Relaxed structures from a DFT study of interstitial H inside the layer in free-standing monolayer 2H-MoSe2

They can include metastable forms and reference structures, such as a clean host or a free molecule. Learned potentials proposed many of the starting structures, and made any amorphous part.

A slab (HMo36Se72, net moment 1 μB), relaxed in HSE06:
109
Lattice="19.6876 0 0 -9.8438 17.05 0 0 0 19" pbc="T T F"
Se 6.557 1.895 7.85
Se 9.849 1.895 7.85
Se 8.203 4.729 7.85
Se -1.641 4.833 7.795
Se 3.277 7.578 7.849
Se 13.13 7.578 7.849
Se -4.923 10.434 7.849
Se -1.641 10.442 7.848
Se 1.642 10.434 7.849
Se 4.917 10.406 7.849
Se 8.203 10.398 7.85
Se 11.49 10.406 7.849
Se 6.553 13.226 7.849
Se 9.853 13.226 7.849
Se -6.565 13.262 7.85
Se -3.283 13.274 7.85
Se 0.002 13.274 7.85
Se 3.284 13.262 7.85
Se 8.203 16.008 7.816
Se -8.212 16.093 7.838
Se 4.931 16.093 7.838
Se -0.023 1.898 7.863
Se 3.263 1.895 7.85
Se 13.143 1.895 7.851
Se 16.429 1.898 7.863
Se 1.628 4.745 7.853
Se 4.913 4.731 7.852
Se 11.493 4.731 7.852
Se 14.779 4.745 7.853
Se -3.285 7.612 7.85
Se 0.004 7.612 7.85
Se 6.56 7.565 7.85
Se 9.846 7.565 7.85
Se -4.932 16.109 7.853
Se -1.64 16.111 7.85
Se 1.651 16.109 7.853
Mo 6.558 0.005 9.5
Mo 9.848 0.005 9.5
H 18.047 0.799 9.5
Mo 4.913 2.836 9.5
Mo 8.203 2.838 9.5
Mo 11.494 2.836 9.5
Mo 1.634 2.851 9.5
Mo 14.773 2.852 9.5
Mo -1.64 3.037 9.5
Mo -3.27 5.721 9.5
Mo -0.011 5.721 9.5
Mo 3.272 5.687 9.5
Mo 6.56 5.674 9.5
Mo 9.846 5.674 9.5
Mo 13.134 5.687 9.5
Mo -4.927 8.544 9.5
Mo 1.646 8.544 9.5
Mo 4.919 8.515 9.5
Mo 8.203 8.509 9.5
Mo 11.487 8.515 9.5
Mo -1.641 8.555 9.5
Mo 6.558 11.342 9.5
Mo 9.848 11.341 9.5
Mo -6.565 11.369 9.5
Mo -3.282 11.383 9.5
Mo 0.001 11.383 9.5
Mo 3.284 11.369 9.5
Mo -4.927 14.213 9.5
Mo -1.64 14.219 9.5
Mo 1.646 14.213 9.5
Mo 4.926 14.202 9.5
Mo 8.203 14.152 9.5
Mo 11.48 14.202 9.5
Mo -6.584 17.047 9.5
Mo 3.303 17.048 9.5
Mo 6.586 16.977 9.5
Mo 9.821 16.977 9.5
Se -0.023 1.898 11.137
Se 3.263 1.895 11.15
Se 13.143 1.895 11.15
Se 16.429 1.898 11.137
Se 1.628 4.745 11.147
Se 4.913 4.731 11.148
Se 11.493 4.731 11.148
Se 14.779 4.745 11.147
Se -4.932 16.109 11.147
Se -1.641 16.111 11.15
Se 1.651 16.109 11.147
Se 6.557 1.895 11.151
Se 9.849 1.895 11.151
Se 8.203 4.729 11.151
Se -1.641 4.833 11.205
Se -3.285 7.612 11.15
Se 0.004 7.612 11.15
Se 3.277 7.578 11.152
Se 6.56 7.565 11.15
Se 9.846 7.565 11.15
Se 13.13 7.578 11.152
Se -4.923 10.434 11.152
Se -1.641 10.442 11.153
Se 1.642 10.434 11.152
Se 4.917 10.406 11.152
Se 8.203 10.399 11.151
Se 11.49 10.406 11.151
Se 6.554 13.227 11.151
Se 9.853 13.227 11.151
Se -6.565 13.262 11.151
Se -3.283 13.274 11.151
Se 0.002 13.274 11.151
Se 3.284 13.262 11.151
Se 8.203 16.008 11.184
Se -8.212 16.093 11.162
Se 4.931 16.093 11.162

A slab (HMo36Se72, charge -1, net moment 2 μB), relaxed in HSE06:
109
Lattice="19.6876 0 0 -9.8438 17.05 0 0 0 19" pbc="T T F"
Se 6.565 1.892 7.848
Se 9.846 1.89 7.849
Se 8.206 4.733 7.849
Se -1.638 4.809 7.799
Se 0.001 7.599 7.849
Se 3.28 7.581 7.848
Se 6.563 7.574 7.85
Se 9.846 7.572 7.849
Se 13.128 7.574 7.849
Se -4.924 10.423 7.847
Se -1.646 10.427 7.846
Se 1.632 10.422 7.846
Se 4.916 10.414 7.848
Se 11.485 10.414 7.848
Se 3.262 13.246 7.849
Se -6.561 13.256 7.85
Se -3.285 13.261 7.846
Se -0.012 13.259 7.846
Se -8.173 16.082 7.808
Se -4.919 16.1 7.85
Se -1.647 16.099 7.847
Se 4.86 16.061 7.8
Se 0.012 1.911 7.856
Se 3.283 1.892 7.853
Se 13.134 1.883 7.854
Se 16.437 1.875 7.878
Se 1.638 4.748 7.853
Se 4.92 4.734 7.852
Se 11.493 4.728 7.853
Se 14.778 4.73 7.854
Se -3.286 7.595 7.85
Se 8.202 10.417 7.852
Se 6.549 13.252 7.853
Se 9.845 13.257 7.853
Se 1.622 16.095 7.85
Se 8.194 16.077 7.855
H 18.28 0.802 9.501
Mo 4.927 2.837 9.499
Mo 8.206 2.839 9.498
Mo 11.487 2.83 9.499
Mo 14.764 2.84 9.5
Mo 1.66 2.858 9.499
Mo -1.624 3.009 9.5
Mo -3.268 5.705 9.5
Mo -0.009 5.712 9.499
Mo 3.281 5.692 9.499
Mo 6.565 5.68 9.498
Mo 9.847 5.678 9.498
Mo 13.134 5.682 9.499
Mo -4.926 8.535 9.499
Mo -1.643 8.542 9.499
Mo 1.641 8.536 9.499
Mo 4.921 8.523 9.498
Mo 8.204 8.52 9.498
Mo 11.486 8.52 9.498
Mo -3.285 11.37 9.498
Mo -0.008 11.369 9.498
Mo 3.27 11.357 9.499
Mo 6.552 11.358 9.499
Mo 9.848 11.36 9.499
Mo 13.125 11.362 9.498
Mo -8.194 14.211 9.499
Mo -4.92 14.204 9.498
Mo -1.648 14.206 9.498
Mo 1.623 14.199 9.499
Mo 4.892 14.198 9.499
Mo 8.196 14.179 9.499
Mo 6.427 16.949 9.5
Mo -9.757 16.996 9.499
Mo -6.563 17.037 9.499
Mo -3.28 17.048 9.498
Mo -0.013 17.045 9.499
Mo 3.268 17.024 9.499
Se 0.014 1.911 11.144
Se 3.283 1.892 11.145
Se 6.565 1.892 11.148
Se 9.845 1.89 11.148
Se 13.133 1.883 11.145
Se 16.436 1.875 11.122
Se 1.639 4.748 11.145
Se 4.921 4.735 11.145
Se 8.206 4.733 11.147
Se 11.493 4.729 11.145
Se 14.777 4.731 11.145
Se -3.286 7.596 11.148
Se 0.001 7.6 11.149
Se 3.28 7.582 11.149
Se 6.563 7.574 11.147
Se 9.846 7.573 11.147
Se 13.127 7.574 11.148
Se 4.916 10.414 11.149
Se 8.202 10.417 11.145
Se 11.485 10.414 11.148
Se 3.262 13.246 11.149
Se -6.561 13.255 11.147
Se 6.549 13.252 11.145
Se 9.845 13.256 11.145
Se -4.919 16.1 11.147
Se 1.621 16.094 11.148
Se 8.195 16.077 11.144
Se -1.638 4.81 11.201
Se -4.924 10.423 11.15
Se -1.646 10.428 11.151
Se 1.632 10.422 11.151
Se -3.285 13.261 11.15
Se -0.012 13.258 11.151
Se -8.173 16.082 11.19
Se -1.647 16.099 11.15
Se 4.859 16.06 11.2

A slab (HMo36Se72, charge +1), relaxed in rev-vdW-DF2:
109
Lattice="19.8217 0 0 -9.9108 17.1661 0 0 0 19" pbc="T T F"
Se 0.031 1.927 7.807
Se 3.314 1.911 7.822
Se 6.612 1.909 7.823
Se 9.91 1.909 7.824
Se 13.206 1.911 7.825
Se 16.487 1.925 7.808
Se -1.652 4.765 7.822
Se 1.66 4.776 7.823
Se 4.96 4.771 7.823
Se 8.26 4.77 7.823
Se 11.559 4.771 7.824
Se 14.858 4.775 7.824
Se -3.304 7.626 7.826
Se 0.001 7.626 7.826
Se 3.307 7.632 7.823
Se 6.608 7.629 7.823
Se 9.91 7.629 7.823
Se 13.212 7.631 7.823
Se -4.957 10.49 7.824
Se -1.651 10.489 7.825
Se 1.654 10.49 7.826
Se 4.955 10.488 7.824
Se 8.259 10.486 7.824
Se 11.562 10.488 7.823
Se 6.605 13.341 7.825
Se 9.913 13.341 7.824
Se -6.61 13.353 7.825
Se -3.304 13.353 7.825
Se 0.002 13.353 7.826
Se 3.307 13.353 7.828
Se -8.262 16.215 7.822
Se -4.957 16.215 7.825
Se -1.65 16.215 7.826
Se 1.656 16.215 7.828
Se 4.959 16.214 7.824
Se 8.26 16.176 7.808
Mo 0.002 0 9.5
Mo 3.298 0.006 9.498
Mo 6.607 0.004 9.497
Mo 9.913 0.004 9.499
Mo 13.222 0.006 9.501
H 18.171 0.956 9.501
Mo -1.651 2.864 9.5
Mo 1.667 2.87 9.498
Mo 4.961 2.864 9.497
Mo 8.26 2.864 9.498
Mo 11.559 2.864 9.499
Mo 14.852 2.87 9.5
Mo 0.002 5.715 9.498
Mo 3.309 5.725 9.497
Mo 6.61 5.723 9.497
Mo 9.91 5.723 9.498
Mo 13.21 5.726 9.498
Mo 16.517 5.714 9.499
Mo -1.652 8.579 9.498
Mo 1.654 8.58 9.498
Mo 4.957 8.582 9.498
Mo 8.259 8.581 9.498
Mo 11.561 8.583 9.497
Mo 14.864 8.581 9.497
Mo -3.304 11.444 9.497
Mo 0.001 11.444 9.498
Mo 3.307 11.444 9.499
Mo 6.607 11.438 9.499
Mo 9.911 11.439 9.498
Mo 13.211 11.444 9.497
Mo -4.958 14.307 9.497
Mo -1.651 14.307 9.498
Mo 1.656 14.308 9.5
Mo 4.963 14.308 9.501
Mo 8.26 14.288 9.5
Mo 11.556 14.308 9.498
Mo 6.608 17.164 9.5
Se 0.033 1.927 11.192
Se 3.316 1.911 11.173
Se 6.611 1.91 11.172
Se 9.908 1.91 11.174
Se 13.205 1.912 11.176
Se 16.487 1.926 11.193
Se -1.651 4.767 11.176
Se 1.661 4.776 11.173
Se 4.961 4.771 11.171
Se 8.259 4.77 11.172
Se 11.559 4.772 11.173
Se 14.858 4.777 11.175
Se -3.305 7.627 11.17
Se 0.001 7.627 11.17
Se 3.307 7.631 11.172
Se 6.609 7.629 11.172
Se 9.91 7.629 11.172
Se 13.212 7.632 11.172
Se -4.957 10.491 11.169
Se -1.652 10.489 11.17
Se 1.653 10.49 11.171
Se 4.955 10.486 11.173
Se 8.26 10.485 11.173
Se 11.563 10.487 11.172
Se 6.606 13.34 11.175
Se 9.915 13.34 11.174
Se -6.609 13.353 11.17
Se -3.304 13.352 11.17
Se 0.001 13.352 11.171
Se 3.306 13.352 11.172
Se -8.26 16.214 11.176
Se -4.956 16.215 11.17
Se -1.652 16.214 11.171
Se 1.654 16.215 11.172
Se 4.959 16.214 11.177
Se 8.261 16.176 11.193

A slab (HMo36Se72, net moment 1 μB), relaxed in rev-vdW-DF2:
109
Lattice="19.8217 0 0 -9.9108 17.1661 0 0 0 19" pbc="T T F"
Se 0.012 1.915 7.817
Se 3.301 1.906 7.828
Se 6.607 1.905 7.827
Se 9.911 1.905 7.827
Se 13.217 1.906 7.829
Se 16.506 1.914 7.817
Se -1.652 4.799 7.792
Se 1.649 4.772 7.827
Se 4.953 4.765 7.828
Se 8.259 4.764 7.826
Se 11.566 4.766 7.828
Se 14.869 4.773 7.827
Se -3.304 7.634 7.829
Se 0 7.634 7.829
Se 3.302 7.628 7.826
Se 6.607 7.622 7.827
Se 9.912 7.622 7.827
Se 13.216 7.628 7.827
Se -4.955 10.492 7.827
Se -1.652 10.493 7.826
Se 1.652 10.492 7.826
Se 4.953 10.482 7.826
Se 8.259 10.48 7.825
Se 11.565 10.482 7.827
Se 6.603 13.332 7.825
Se 9.916 13.332 7.825
Se -6.61 13.35 7.829
Se -3.304 13.352 7.828
Se 0.001 13.352 7.827
Se 3.306 13.351 7.828
Se -8.262 16.209 7.819
Se -4.957 16.211 7.828
Se -1.652 16.213 7.826
Se 1.654 16.211 7.828
Se 4.959 16.21 7.82
Se 8.259 16.159 7.801
Mo 6.607 -0.001 9.499
Mo 9.912 -0.001 9.5
H 18.172 0.991 9.499
Mo 1.656 2.87 9.5
Mo 4.955 2.859 9.499
Mo 8.259 2.859 9.5
Mo 11.563 2.859 9.5
Mo 14.862 2.87 9.5
Mo -1.652 2.952 9.5
Mo -3.294 5.722 9.5
Mo -0.01 5.722 9.5
Mo 3.3 5.722 9.499
Mo 6.608 5.716 9.499
Mo 9.91 5.716 9.5
Mo 13.219 5.722 9.5
Mo -4.957 8.587 9.5
Mo -1.652 8.589 9.5
Mo 1.653 8.587 9.499
Mo 4.955 8.577 9.499
Mo 8.259 8.576 9.499
Mo 11.563 8.577 9.5
Mo -3.303 11.444 9.5
Mo 0 11.444 9.499
Mo 3.305 11.441 9.499
Mo 6.606 11.43 9.499
Mo 9.912 11.43 9.499
Mo 13.213 11.441 9.499
Mo -4.957 14.305 9.499
Mo -1.652 14.308 9.499
Mo 1.653 14.305 9.499
Mo 4.961 14.307 9.499
Mo 8.259 14.275 9.499
Mo 11.558 14.307 9.499
Mo 6.619 17.122 9.499
Mo 9.901 17.12 9.5
Mo -6.614 17.161 9.499
Mo 3.311 17.161 9.5
Se 0.012 1.914 11.182
Se 3.302 1.906 11.171
Se 6.607 1.905 11.172
Se 9.911 1.905 11.172
Se 13.217 1.906 11.171
Se 16.506 1.914 11.183
Se -1.652 4.799 11.208
Se 1.649 4.772 11.173
Se 4.953 4.766 11.171
Se 8.259 4.764 11.173
Se 11.565 4.766 11.171
Se 14.869 4.773 11.173
Se -3.304 7.634 11.171
Se 0 7.634 11.171
Se 3.302 7.628 11.172
Se 6.607 7.622 11.171
Se 9.911 7.622 11.172
Se 13.216 7.628 11.173
Se -4.956 10.492 11.173
Se -1.652 10.494 11.173
Se 1.652 10.492 11.172
Se 4.954 10.482 11.172
Se 8.259 10.48 11.173
Se 11.565 10.482 11.172
Se 6.603 13.332 11.173
Se 9.915 13.332 11.173
Se -6.61 13.351 11.17
Se -3.304 13.352 11.171
Se 0.001 13.352 11.171
Se 3.307 13.351 11.17
Se -8.262 16.209 11.18
Se -4.957 16.211 11.171
Se -1.652 16.213 11.172
Se 1.654 16.211 11.171
Se 4.959 16.21 11.179
Se 8.259 16.158 11.198

A slab (HMo36Se72, charge -1, net moment 2 μB), relaxed in r2SCAN+rVV10:
109
Lattice="19.822 0 0 -9.911 17.1663 0 0 0 19" pbc="T T F"
Se 3.291 1.903 7.846
Se 6.603 1.905 7.845
Se 9.912 1.906 7.845
Se 13.223 1.904 7.846
Se -1.654 4.843 7.794
Se 1.641 4.775 7.847
Se 4.947 4.764 7.846
Se 8.257 4.764 7.845
Se 11.568 4.764 7.846
Se 14.874 4.775 7.847
Se 3.298 7.63 7.844
Se 6.604 7.623 7.844
Se 9.911 7.623 7.844
Se 13.216 7.63 7.844
Se -3.308 7.653 7.844
Se 0 7.653 7.845
Se -4.956 10.499 7.841
Se -1.654 10.505 7.842
Se 1.648 10.499 7.841
Se 4.949 10.483 7.844
Se 8.257 10.481 7.844
Se 11.566 10.483 7.844
Se -6.605 13.348 7.844
Se 3.297 13.348 7.844
Se 6.598 13.335 7.846
Se 9.917 13.334 7.846
Se -3.304 13.357 7.842
Se -0.003 13.357 7.842
Se -8.245 16.195 7.817
Se -4.957 16.212 7.845
Se -1.654 16.213 7.842
Se 1.65 16.212 7.845
Se 4.938 16.195 7.817
Se 8.257 16.152 7.821
Se -0.017 1.914 7.853
Se 16.531 1.914 7.853
H 18.165 0.752 9.5
Mo 1.652 2.87 9.5
Mo 4.949 2.856 9.5
Mo 8.257 2.858 9.5
Mo 11.566 2.856 9.5
Mo 14.862 2.87 9.5
Mo -1.654 3.03 9.5
Mo -3.29 5.748 9.5
Mo -0.018 5.748 9.5
Mo 3.297 5.725 9.5
Mo 6.603 5.716 9.5
Mo 9.912 5.716 9.5
Mo 13.218 5.725 9.5
Mo -4.96 8.598 9.5
Mo -1.654 8.605 9.5
Mo 1.652 8.598 9.5
Mo 4.952 8.578 9.5
Mo 8.257 8.574 9.5
Mo 11.562 8.578 9.5
Mo -6.605 11.442 9.5
Mo 3.298 11.442 9.5
Mo 6.602 11.43 9.5
Mo 9.913 11.43 9.5
Mo -3.306 11.453 9.5
Mo -0.001 11.453 9.5
Mo -8.253 14.302 9.5
Mo -4.954 14.304 9.5
Mo -1.654 14.309 9.5
Mo 1.647 14.304 9.5
Mo 4.945 14.302 9.5
Mo 8.257 14.267 9.5
Mo -9.863 17.108 9.5
Mo 6.555 17.108 9.5
Mo -6.617 17.153 9.5
Mo -3.302 17.164 9.5
Mo -0.005 17.164 9.5
Mo 3.31 17.153 9.5
Se -0.017 1.914 11.147
Se 16.531 1.914 11.147
Se 3.291 1.903 11.154
Se 6.603 1.905 11.156
Se 9.912 1.905 11.155
Se 13.223 1.904 11.154
Se -1.654 4.843 11.206
Se 1.641 4.775 11.153
Se 4.947 4.764 11.154
Se 8.257 4.764 11.156
Se 11.568 4.764 11.154
Se 14.874 4.775 11.153
Se 3.298 7.63 11.156
Se 6.604 7.623 11.156
Se 9.911 7.623 11.156
Se 13.216 7.63 11.156
Se -3.308 7.653 11.156
Se 0 7.653 11.155
Se -4.956 10.499 11.159
Se -1.654 10.505 11.159
Se 1.648 10.499 11.159
Se 4.949 10.483 11.157
Se 8.257 10.481 11.156
Se 11.566 10.483 11.157
Se -6.605 13.348 11.156
Se 3.297 13.348 11.156
Se 6.598 13.335 11.154
Se 9.917 13.335 11.154
Se -3.304 13.357 11.158
Se -0.003 13.357 11.158
Se -8.245 16.195 11.184
Se -4.957 16.212 11.155
Se -1.654 16.213 11.158
Se 1.65 16.212 11.155
Se 4.938 16.195 11.183
Se 8.257 16.152 11.179

A slab (HMo36Se72, charge -1, net moment 2 μB), relaxed in rev-vdW-DF2:
109
Lattice="19.8217 0 0 -9.9108 17.1661 0 0 0 19" pbc="T T F"
Se 0.015 1.915 7.82
Se 3.306 1.904 7.829
Se 6.609 1.903 7.829
Se 9.91 1.903 7.829
Se 13.213 1.904 7.829
Se 16.504 1.914 7.82
Se -1.652 4.79 7.793
Se 1.652 4.77 7.829
Se 4.953 4.765 7.828
Se 8.259 4.766 7.829
Se 11.566 4.765 7.828
Se 14.866 4.769 7.829
Se -3.303 7.628 7.831
Se 0 7.628 7.831
Se 3.303 7.629 7.829
Se 6.608 7.627 7.829
Se 9.911 7.627 7.829
Se 13.216 7.629 7.829
Se -4.954 10.489 7.825
Se -1.652 10.49 7.829
Se 1.65 10.489 7.825
Se 4.953 10.488 7.829
Se 8.259 10.491 7.828
Se 11.565 10.488 7.829
Se -6.607 13.35 7.831
Se -3.302 13.349 7.828
Se -0.002 13.349 7.828
Se 3.303 13.349 7.831
Se 6.604 13.347 7.829
Se 9.913 13.347 7.829
Se -8.241 16.2 7.795
Se -4.955 16.21 7.831
Se -1.652 16.209 7.825
Se 1.652 16.209 7.831
Se 4.936 16.199 7.795
Se 8.259 16.191 7.82
H 18.175 0.954 9.5
Mo -1.652 2.942 9.5
Mo 1.665 2.867 9.5
Mo 4.958 2.859 9.5
Mo 8.259 2.86 9.5
Mo 11.561 2.859 9.5
Mo 14.854 2.867 9.5
Mo -3.29 5.716 9.5
Mo -0.013 5.716 9.5
Mo 3.305 5.722 9.5
Mo 6.604 5.718 9.5
Mo 9.915 5.718 9.5
Mo 13.214 5.722 9.5
Mo -4.956 8.588 9.5
Mo -1.652 8.585 9.5
Mo 1.652 8.588 9.5
Mo 4.956 8.58 9.5
Mo 8.259 8.585 9.5
Mo 11.562 8.58 9.5
Mo -6.602 11.439 9.5
Mo -3.307 11.441 9.5
Mo 0.003 11.44 9.5
Mo 3.297 11.438 9.5
Mo 6.606 11.44 9.5
Mo 9.912 11.44 9.5
Mo -8.257 14.316 9.5
Mo -4.953 14.301 9.5
Mo -1.652 14.307 9.5
Mo 1.649 14.301 9.5
Mo 4.952 14.315 9.5
Mo 8.259 14.287 9.5
Mo -9.845 17.125 9.5
Mo 6.539 17.124 9.5
Mo -6.618 17.155 9.5
Mo -3.298 17.161 9.5
Mo -0.006 17.16 9.5
Mo 3.314 17.154 9.5
Se 0.015 1.915 11.18
Se 3.306 1.904 11.171
Se 6.609 1.903 11.171
Se 9.91 1.903 11.171
Se 13.213 1.904 11.171
Se 16.504 1.914 11.18
Se -1.652 4.79 11.207
Se 1.652 4.77 11.171
Se 4.953 4.765 11.172
Se 8.259 4.766 11.17
Se 11.566 4.765 11.172
Se 14.866 4.769 11.171
Se -3.303 7.628 11.169
Se 0 7.628 11.169
Se 3.303 7.629 11.171
Se 6.608 7.627 11.17
Se 9.911 7.627 11.17
Se 13.216 7.629 11.171
Se -4.954 10.489 11.175
Se -1.652 10.49 11.171
Se 1.65 10.489 11.175
Se 4.953 10.488 11.171
Se 8.259 10.491 11.172
Se 11.565 10.488 11.171
Se -6.607 13.35 11.169
Se -3.302 13.349 11.171
Se -0.002 13.349 11.171
Se 3.303 13.349 11.169
Se 6.604 13.347 11.171
Se 9.913 13.347 11.171
Se -8.241 16.2 11.204
Se -4.955 16.21 11.169
Se -1.652 16.209 11.174
Se 1.652 16.209 11.169
Se 4.936 16.199 11.205
Se 8.259 16.191 11.18
